Relaxed structures: amorphous Al82Zr18 oxynitride with 33% N

A learned potential made each cell by melting and quenching, and DFT then relaxed it at 0 K.

A cell of the glass, with its volume free (Al36N20O40Zr8), relaxed in r2SCAN+rVV10:
104
Lattice="10.5299 0 0 0 10.5299 0 0 0 10.5299" pbc="T T T"
N 0.485 9.467 0.05
Al 1.377 7.846 0.2
O 4.752 5.735 0.284
N 7.457 2.857 0.352
O 10.02 3.829 0.501
Al 1.37 0.51 0.555
Al 1.319 3.883 0.693
Al 8.379 4.428 0.686
Zr 5.46 3.622 0.776
Al 6.082 6.729 0.845
O 4.675 1.77 0.948
N 7.944 0.066 1.121
O 8.734 7.869 1.244
O 7.058 5.385 1.4
Al 9.64 9.52 1.475
N 4.834 9.873 1.488
O 10.362 0.707 1.7
O 2.383 7.734 1.715
O 2.65 3.982 1.8
O 2.201 0.633 2.147
Al 3.924 0.85 2.239
Al 3.959 8.414 2.232
Zr 8.694 1.803 2.337
Al 6.521 10.334 2.289
O 5.467 7.403 2.372
N 0.15 5.765 2.643
O 8.482 3.885 2.745
Al 9.38 7.091 2.705
N 5.347 3.977 2.877
N 10.437 8.613 2.966
Al 1.395 7.007 3.138
O 6.854 1.402 3.184
Al 3.558 4.495 3.187
Al 6.974 4.847 3.17
Al 0.72 0.938 3.299
O 0.254 2.658 3.264
Al 10.155 4.258 3.432
N 7.912 6.494 3.75
O 2.998 6.11 3.798
Al 6.489 7.628 3.835
O 6.946 9.338 3.797
O 9.326 0.572 3.919
N 4.332 0.923 4.005
O 3.583 8.713 3.978
Zr 5.505 2.407 4.529
O 3.598 3.501 4.66
Al 0.213 9.027 4.708
N 1.39 0.044 4.837
Al 3.239 10.268 4.811
O 1.008 7.422 4.926
Al 8.116 10.268 4.85
O 6.84 4.457 5.04
Al 3.644 7.268 5.024
O 5.419 6.99 5.125
O 9.642 4.455 5.167
Al 8.31 5.566 5.277
O 9.172 9.005 5.713
N 7.41 0.826 6.146
Al 2.955 3.629 6.223
O 1.489 4.615 6.172
Al 1.382 6.445 6.348
O 10.237 1.944 6.398
Al 1.131 0.826 6.495
Al 10.511 3.725 6.522
O 3.845 10.039 6.486
Zr 5.802 5.543 6.592
O 5.076 2.145 6.693
N 2.974 7.266 6.727
N 7.936 6.279 6.901
O 2.238 2.205 7.053
O 4.057 4.653 7.117
Al 8.489 8.056 7.097
Zr 5.725 0.119 7.189
Al 8.76 1.377 7.19
O 6.845 8.833 7.323
O 0.184 6.544 7.561
N 1.022 10.004 7.694
O 6.831 3.992 7.82
Zr 2.777 8.901 7.977
N 9.842 3.977 8.219
Al 8.263 4.945 8.171
O 5.354 6.598 8.226
Al 5.67 2.767 8.283
Al 6.013 8.113 8.71
O 9.067 8.514 8.726
O 4.77 9.329 8.914
N 9.142 1.059 8.968
Al 0.354 5.508 8.969
Al 10.23 9.897 8.961
N 6.047 1.044 9.054
Zr 2.717 2.391 9.087
Zr 3.652 5.579 9.107
N 4.427 3.498 9.413
N 1.875 4.605 9.51
O 2.662 7.531 9.536
Al 10.043 2.656 9.568
O 3.012 0.442 9.837
O 8.367 5.62 9.782
Al 7.607 1.131 10.13
Al 8.808 7.35 10.111
O 0.071 6.735 10.245
O 6.849 7.731 10.163
Al 4.741 0.169 10.264
N 1.136 2.164 10.312

A cell of the glass, with its volume free (Al35N19O40Zr8), relaxed in r2SCAN+rVV10:
102
Lattice="10.576 0 0 0 10.576 0 0 0 10.576" pbc="T T T"
O 7.141 0.495 0.044
O 4.673 8.951 0.001
Zr 0.222 10.217 0.052
O 10.187 1.389 0.456
Al 9.732 3.058 0.502
N 7.896 3.515 0.71
O 9.004 6.323 0.676
O 4.689 5.465 0.854
O 2.892 2.203 0.993
Al 3.7 3.883 1.077
O 9.093 9.2 1.153
Al 7.731 10.304 1.504
O 5.198 2.813 1.608
Al 2.056 7.803 1.567
O 10.292 4.186 1.724
Al 8.586 4.976 1.847
Al 4.739 9.076 1.765
O 1.238 9.457 1.763
Al 9.447 7.605 2.055
Al 3.974 1.619 2.302
Al 6.857 2.819 2.346
O 7.77 1.238 2.434
N 0.743 6.784 2.427
O 6.427 9.369 2.377
O 4.066 10.528 2.354
Al 1.045 4.98 2.541
O 2.882 4.674 2.556
Al 4.332 5.982 2.553
N 3.707 7.74 2.553
O 8.337 6.482 2.895
O 7.782 4.079 3.196
O 10.281 1.196 3.512
Zr 0.643 10.107 3.611
N 9.815 8.635 3.733
O 3.508 2.194 3.894
Al 8.584 1.244 3.992
N 5.422 5.732 3.97
O 6.181 2.47 4.091
O 0.832 4.163 4.107
Al 7.124 6.321 4.119
Al 0.583 7.414 4.18
Al 6.311 9.612 4.19
Al 3.556 8.19 4.396
Al 2.372 3.381 4.535
O 1.876 8.722 4.52
O 6.974 8.004 4.709
Al 7.379 3.679 4.928
N 7.732 10.492 4.949
Al 4.832 2.68 5.192
Al 8.77 8.937 5.238
N 8.746 2.492 5.334
Al 10.411 3.27 5.346
N 4.771 9.338 5.267
O 7.931 5.371 5.439
O 3.277 6.764 5.454
O 1.367 2.385 5.634
O 3.628 4.052 5.577
Al 4.616 5.554 5.613
N 0.397 6.522 5.697
O 10.083 9.975 6.112
O 6.048 3.805 6.197
O 4.466 1.523 6.551
Al 1.951 6.64 6.602
Al 3.893 10.357 6.581
N 8.34 7.886 6.747
Zr 6.171 8.176 6.747
O 2.114 0.029 6.806
Zr 8.447 0.88 6.834
Zr 9.354 6.068 6.766
O 10.211 4.112 6.929
Al 1.505 1.655 7.199
N 5.328 6.329 7.273
Al 0.701 9.607 7.385
O 10.372 1.535 7.681
Al 6.366 4.808 7.662
O 1.623 8.121 7.669
N 7.125 10.012 7.755
O 4.308 9.281 8.02
Al 4.302 2.53 8.086
N 2.194 5.614 8.147
Al 9.549 3.086 8.199
N 7.874 2.358 8.29
Al 8.469 8.813 8.326
O 7.92 5.24 8.42
N 2.475 2.515 8.466
O 10.05 6.698 8.777
O 10.042 9.521 8.761
N 5.204 3.995 8.889
Al 1.627 4.052 8.995
Al 1.195 6.965 9.024
N 4.793 1.31 9.414
Zr 4.027 5.727 9.382
O 7.476 7.889 9.433
Zr 5.871 10.159 9.371
Al 3.147 9 9.513
O 10.514 3.691 9.562
Al 8.476 6.435 9.628
N 2.037 10.422 9.72
Zr 6.68 2.599 9.881
Al 2.949 1.394 9.956
N 2.342 7.518 10.318
O 2.659 4.493 10.361

A cell of the glass, with its volume free (Al35N19O38Zr7), relaxed in r2SCAN+rVV10:
99
Lattice="10.348 0 0 0 10.348 0 0 0 10.348" pbc="T T T"
O 6.923 8.041 0.091
O 0.097 6.937 0.2
O 8.57 4.725 0.306
Al 4.355 5.726 0.339
Al 6.745 2.001 0.738
Al 0.811 8.461 0.707
O 2.509 0.527 0.803
O 5.382 0.703 0.898
O 8.019 0.809 0.899
Al 6.955 4.941 1.005
Zr 0.259 4.8 1.095
O 1.431 3.061 1.339
Zr 5.605 8.684 1.345
Al 1.054 1.344 1.432
N 10.196 9.983 1.439
Al 3.048 3.795 1.539
Al 3.872 0.754 1.838
O 4.653 4.662 1.923
O 2.132 5.421 1.9
N 6.839 3.292 1.994
N 4.502 7.083 1.952
O 1.969 8.311 1.986
Al 8.529 10.252 2.378
Al 2.757 6.906 2.636
N 3.702 2.346 2.668
N 9.716 3.988 2.72
N 7.177 5.914 2.734
O 7.315 8.964 2.725
O 4.177 9.869 3.045
Al 5.382 2.996 3.124
Al 7.984 4.259 3.15
Al 5.346 5.851 3.249
O 1.14 1.166 3.315
Al 8.053 7.43 3.496
N 9.841 7.922 3.532
Zr 0.902 9.22 3.463
O 8.666 1.021 3.748
O 5.949 1.521 4.047
Al 2.581 1.984 4.08
Zr 10.081 2.771 4.287
O 5.135 4.261 4.357
N 2.228 6.938 4.442
Al 4.741 0.311 4.522
O 1.8 3.454 4.509
O 8.197 3.67 4.788
Al 7.325 0.792 5.05
O 5.192 6.768 4.96
Al 1.923 5.103 5.116
O 0.187 5.17 5.437
N 8.149 7.089 5.371
N 3.273 0.993 5.546
O 0.921 9.346 5.536
O 5.883 9.795 5.487
Zr 10.305 7.112 5.586
Al 3.548 7.074 5.776
O 8.382 9.99 5.934
Al 4.763 4.402 6.091
Al 6.583 6.46 6.125
O 10.059 1.816 6.16
Al 7.632 3.61 6.409
N 3.232 5.351 6.427
Al 2.34 9.914 6.421
O 7.128 1.925 6.456
Al 8.032 8.44 6.662
Al 9.897 0.03 6.859
N 6.366 4.821 6.922
N 3.551 8.586 7.009
Al 5.366 9.115 7.046
Al 3.271 2.006 7.206
O 4.558 3.157 7.365
O 9.684 8.517 7.376
O 1.933 3.099 7.485
N 6.499 7.758 7.463
O 1.287 0.455 7.602
O 1.061 6.577 7.619
O 8.728 3.694 7.787
O 5.967 0.019 8.114
Al 7.236 1.267 8.092
Zr 0.092 2.495 8.121
N 8.952 0.716 8.439
Zr 2.256 5.005 8.415
Al 5.734 3.93 8.614
O 8.682 6.558 8.607
O 3.438 1.023 8.691
Al 0.056 7.507 8.742
Al 3.165 8.23 8.928
Al 9.1 4.919 8.998
Al 6.952 6.943 9.079
N 6.295 2.305 9.343
N 0.458 4.32 9.289
Al 1.916 0.305 9.383
O 3.368 6.574 9.407
N 1.457 8.855 9.394
Al 4.977 0.566 9.451
N 6.014 5.424 9.805
O 4.373 9.167 9.908
O 0.538 1.404 9.964
O 3.421 4.198 10.106
Al 9.37 0.414 10.172

A cell of the glass, with its volume free (Al36N20O40Zr8), relaxed in r2SCAN+rVV10:
104
Lattice="10.5635 0 0 0 10.5635 0 0 0 10.5635" pbc="T T T"
Al 7.328 0.89 0.055
O 6.611 7.149 0.178
Al 1.541 5.998 0.552
O 5.697 0.744 0.72
Zr 2.403 1.643 0.661
N 6.382 3.914 0.694
Al 7.878 8.253 0.657
O 8.533 1.939 0.942
Al 0.242 8.134 0.93
O 2.551 4.583 1.145
Al 5.947 5.737 1.086
Al 5.29 2.422 1.29
O 9.173 4.989 1.281
Al 4.722 9.928 1.282
Al 9.941 0.752 1.393
Al 8.066 3.602 1.434
N 2.912 10.321 1.399
N 0.844 1.713 2.028
N 0.695 6.683 2.054
N 0.062 9.565 2.056
O 3.714 2.375 2.304
O 7.952 8.497 2.422
O 6.236 1.944 2.83
Al 10.038 5.487 2.814
N 6.011 6.328 2.842
O 5.22 9.192 2.785
Al 1.642 10.261 2.823
Al 2.959 4.002 2.922
O 8.747 0.548 2.979
O 7.947 3.865 3.236
Al 6.482 8.077 3.318
Al 9.262 9.439 3.258
Al 1.818 7.114 3.463
O 4.634 4.077 3.644
O 2.493 8.736 3.58
Al 0.656 2.378 3.738
O 0.472 4.291 3.653
O 2.87 5.68 3.652
Al 4.92 2.325 3.908
Al 7.284 5.39 3.913
O 8.861 6.224 3.982
Zr 7.879 1.949 4.118
Al 4.676 5.815 4.179
N 1.332 0.523 4.538
O 2.276 3.029 4.456
O 4.171 0.827 4.583
Zr 4.199 9.263 4.749
O 9.827 2.286 4.843
O 0.916 6.799 4.943
N 6.402 8.509 5.148
N 9.435 9.113 5.06
O 4.033 7.218 5.211
Al 2.68 1.476 5.284
O 5.958 2.633 5.393
N 6.173 5.526 5.379
O 7.494 0.686 5.614
Zr 1.542 4.919 5.693
Zr 9.627 7.135 5.84
Al 7.762 9.551 5.847
Zr 0.709 9.816 6.124
Al 5.45 4.146 6.207
O 3.619 4.322 6.242
Al 6.285 7.06 6.456
Al 9.99 2.307 6.609
O 10.162 5.281 6.559
N 2.945 9.329 6.555
O 8.415 3.12 6.872
O 7.984 6.553 6.908
Al 3.503 7.49 6.93
O 3.066 1.714 7.001
O 0.864 3.341 7.103
Zr 6.585 1.56 7.297
O 2.143 6.412 7.315
N 10.445 0.646 7.383
Al 8.598 4.857 7.388
N 10.542 8.189 7.57
O 7.811 9.608 7.602
O 5.204 0.309 7.704
Al 3.706 3.245 7.679
Al 3.481 0.095 7.781
N 5.08 7.279 7.833
N 5.55 3.448 7.926
Al 1.035 7.024 8.612
Al 1.057 3.915 8.817
O 2.812 4.18 8.841
Zr 9.282 9.316 8.838
Al 0.771 0.875 8.973
N 8.196 4.795 9.137
O 7.257 1.897 9.207
N 2.432 0.155 9.288
Al 6.796 3.679 9.355
N 0.519 5.464 9.606
Al 5.187 7.381 9.617
O 0.984 2.44 9.738
O 10.211 0.14 10.16
Al 9.319 5.748 10.166
Al 3.697 4.368 10.325
N 1.721 7.755 10.275
N 9.367 7.648 10.389
O 4.482 8.807 10.44
Al 2.726 9.277 10.382
O 7.747 9.795 10.433
O 4.115 2.688 10.467
O 4.536 5.885 10.499

A cell of the glass, with its volume free (Al35N19O40Zr8), relaxed in r2SCAN+rVV10:
102
Lattice="10.4541 0 0 0 10.4541 0 0 0 10.4541" pbc="T T T"
N 6.898 3.867 0.025
O 2.483 7.387 0.003
O 3.429 2.728 0.148
N 7.869 6.72 0.145
O 10.263 7.869 0.053
Al 0.725 9.44 0.258
O 4.959 0.852 0.445
Al 6.446 5.577 0.42
Al 9.587 1.63 0.458
O 9.666 10.302 0.58
Zr 1.577 3.68 0.82
Al 4.007 6.775 0.94
Al 5.78 9.814 0.881
O 3.01 5.2 1.005
O 4.339 8.722 0.991
Zr 8.545 8.238 1.351
O 8.025 1.631 1.574
Al 4 1.959 1.64
Al 7.019 3.043 1.635
O 10.225 2.818 1.663
Zr 1.102 6.781 1.675
O 5.432 5.503 1.869
N 1.417 9.093 1.929
N 6.95 9.525 2.286
O 5.549 2.544 2.48
O 0.469 5.059 2.463
N 2.754 3.183 2.622
Al 3.765 4.804 2.632
O 7.83 4.233 2.717
N 3.084 6.852 2.773
Al 8.014 0.46 2.896
Al 9.645 3.946 2.892
N 9.795 7.612 2.861
Zr 3.18 9.07 2.877
N 3.746 0.618 2.971
O 7.259 7.027 3.055
Al 0.19 9.22 3.292
Al 6.559 5.431 3.505
O 9.528 0.049 3.588
Al 5.231 1.357 3.817
Al 6.568 8.493 3.843
Al 2.685 1.927 3.933
O 6.91 0.934 4.271
N 4.819 5.089 4.253
Al 8.781 6.896 4.322
Al 3.919 6.73 4.429
N 4.831 8.405 4.471
O 9.695 3.592 4.643
O 1.394 9.048 4.599
O 1.248 1.43 4.9
N 4.141 2.17 5.098
N 7.625 5.544 5.137
O 7.937 8.385 5.106
O 10.299 6.432 5.31
Al 4.99 3.747 5.489
Al 0.151 2.507 5.775
Al 8.239 3.909 5.781
O 2.781 7.165 5.754
Al 1.114 10.321 5.904
Al 7.09 1.163 6.027
O 6.628 3.002 6.009
Al 1.007 7.605 6.061
O 8.885 2.136 6.37
O 2.82 10.19 6.396
O 5.486 0.25 6.511
Zr 4.22 8.65 6.53
O 10.371 9.069 6.521
Al 3.911 1.133 6.585
O 1.114 3.798 6.609
Al 0.024 5.266 6.688
Al 8.583 8.832 6.731
O 4.064 4.315 6.828
Al 7.195 6.209 6.828
O 5.562 7.119 6.844
O 0.497 1.061 7.327
N 7.868 10.431 7.321
N 8.906 4.682 7.527
Al 2.632 3.656 7.567
Al 9.229 1.083 7.811
N 0.598 6.659 7.761
O 6.366 5.014 7.924
N 8.014 7.508 7.913
N 3.146 1.951 8.051
Zr 4.507 5.888 8.139
O 3.23 7.565 8.188
Al 6.277 10.396 8.343
O 4.681 9.558 8.535
O 5.961 1.731 8.631
Zr 7.337 3.35 8.661
Al 1.651 1.113 8.809
O 2.717 4.919 8.784
Zr 9.419 6.265 9.101
Al 1.811 6.402 9.102
O 8.792 1.941 9.269
Al 6.813 7.68 9.359
Al 4.369 1.784 9.47
N 1.953 9.979 9.526
Al 3.335 8.828 9.561
N 5.27 6.654 9.912
O 6.792 9.398 9.883
O 0.806 2.139 9.993
O 0.616 5.449 10.282

A cell of the glass, with its volume free (Al35N19O38Zr7), relaxed in r2SCAN+rVV10:
99
Lattice="10.4257 0 0 0 10.4257 0 0 0 10.4257" pbc="T T T"
Al 8.286 0.674 0.071
O 10.021 1.137 0.293
O 2.336 1.01 0.467
Al 6.075 4.699 0.586
O 2.879 7.167 0.906
Al 5.66 0.256 1.021
O 2.204 4.191 0.967
N 4.698 3.477 1.126
N 5.294 6.28 1.071
O 0.094 7.276 1.052
O 7.563 7.863 1.085
Al 0.568 3.482 1.349
Al 0.726 0.561 1.536
Al 9.222 8.488 1.467
N 7.188 1.141 1.643
Al 3.036 2.375 1.754
O 7.186 3.977 1.764
O 5.193 9.121 1.759
Al 6.101 7.611 2.026
O 4.442 1.126 2.141
O 9.843 4.599 2.085
Al 6.032 2.57 2.196
Zr 3.615 5.249 2.333
N 1.171 2.126 2.387
Al 0.02 6.197 2.452
N 9.633 10.019 2.472
O 1.738 9.794 2.592
Al 8.418 3.954 3.001
O 9.18 7.197 3.121
Al 8.274 0.758 3.217
O 1.576 5.92 3.198
Zr 3.671 9.725 3.151
O 3.273 3.329 3.272
O 6.434 7.425 3.729
N 3.506 7.75 3.723
Al 0.403 9.61 3.798
N 9.067 2.476 3.871
O 4.941 5.156 3.92
Al 0.464 2.126 4.038
O 5.912 2.732 3.977
Al 7.966 6.73 4.304
Al 4.212 2.326 4.381
N 7.884 4.9 4.516
Al 1.975 7.076 4.458
N 7.607 0.037 4.752
N 3.851 0.556 4.752
O 0.575 0.536 4.913
O 0.652 8.219 4.878
Zr 4.796 6.889 5.029
Al 6.136 4.185 5.163
O 0.965 3.058 5.452
Zr 9.338 3.892 5.781
O 10.322 5.831 5.771
O 4.099 3.192 5.932
Al 7.014 9.189 5.919
O 2.728 6.464 5.968
N 8.036 7.566 5.972
Al 7.498 1.328 6.063
Al 9.822 7.864 6.181
Al 4.682 10.381 6.232
N 5.181 8.551 6.263
O 6.998 3.03 6.435
Al 0.019 0.706 6.591
O 9.163 1.903 6.645
N 5.76 5.549 6.582
Zr 2.506 2.596 6.973
O 9.832 9.552 7.006
N 6.395 0.254 7.125
Al 7.414 6.252 7.187
Zr 1.264 5.927 7.258
O 3.722 0.707 7.568
O 8.451 4.806 7.585
O 1.126 4.024 7.711
O 10.367 7.376 7.826
Al 5.11 7.785 7.929
N 1.067 1.138 8.088
Al 4.839 4.845 8.052
Al 7.504 3.379 8.21
O 6.865 7.422 8.531
Al 5.54 0.035 8.716
N 3.43 3.61 8.667
O 4.282 6.407 8.726
Al 10.239 8.972 8.655
O 8.365 2.07 9.142
Zr 2.692 0.036 9.214
Al 10.211 2.022 9.197
N 6.121 4.038 9.223
N 4.414 8.957 9.209
O 1.557 5.979 9.32
Al 1.877 4.254 9.538
O 1.424 8.857 9.461
Al 4.711 2.919 9.8
Al 7.519 8.443 9.826
O 4.852 1.166 9.917
O 0.335 3.468 10.016
N 9.112 9.257 10.013
O 6.729 10.058 9.996
Al 4.269 7.326 10.31
Al 1.453 7.333 10.406
